Relaxed crystal structures

LiYPd2As2 (P-3m1), relaxed in r2SCAN:
{"group": "P-3m1", "cell": {"a": 4.278, "c": 6.569}, "sites": [["Li", "1a", 0, 0, 0], ["Y", "1b", 0, 0, 0.5], ["Pd", "2d", "1/3", "2/3", 0.177], ["As", "2d", "1/3", "2/3", 0.7635]]}

YPd2BeSi (I4mm), relaxed in r2SCAN:
{"group": "I4mm", "cell": {"a": 4.041, "c": 9.826}, "sites": [["Y", "2a", 0, 0, 0], ["Pd", "4b", 0, 0.5, 0.255], ["Be", "2a", 0, 0, 0.3803], ["Si", "2a", 0, 0, 0.6144]]}

YPd2Be4 (I4/mmm), relaxed in PBEsol:
{"group": "I4/mmm", "cell": {"a": 5.837, "c": 5.144}, "sites": [["Y", "2a", 0, 0, 0], ["Pd", "4d", 0, 0.5, 0.25], ["Be", "8h", 0.3206, 0.3206, 0]]}

YPdBe3 (I4mm), relaxed in PBEsol:
{"group": "I4mm", "cell": {"a": 3.931, "c": 8.981}, "sites": [["Y", "2a", 0, 0, 0], ["Be", "4b", 0, 0.5, 0.2584], ["Be", "2a", 0, 0, 0.3674], ["Pd", "2a", 0, 0, 0.6251]]}

YPd2Be5 (P-6m2), relaxed in PBEsol:
{"group": "P-6m2", "cell": {"a": 4.377, "c": 5.724}, "sites": [["Y", "1f", "2/3", "1/3", 0.5], ["Pd", "2g", 0, 0, 0.235], ["Be", "2h", "1/3", "2/3", 0.3058], ["Be", "3j", 0.5005, 0.4995, 0]]}

YPd2Be5 (C2/m), relaxed in r2SCAN:
{"group": "C2/m", "cell": {"a": 10.574, "b": 3.7, "c": 5.074, "beta": 95.19}, "sites": [["Y", "2a", 0, 0, 0], ["Pd", "4i", 0.2966, 0, 0.2027], ["Be", "2d", 0, 0.5, 0.5], ["Be", "4i", 0.1168, 0, 0.5181], ["Be", "4i", 0.3196, 0, 0.6856]]}

YPd2Be2 (P4/mmm), relaxed in PBEsol:
{"group": "P4/mmm", "cell": {"a": 3.93, "c": 4.765}, "sites": [["Y", "1a", 0, 0, 0], ["Pd", "2e", 0, 0.5, 0.5], ["Be", "2h", 0.5, 0.5, 0.2383]]}
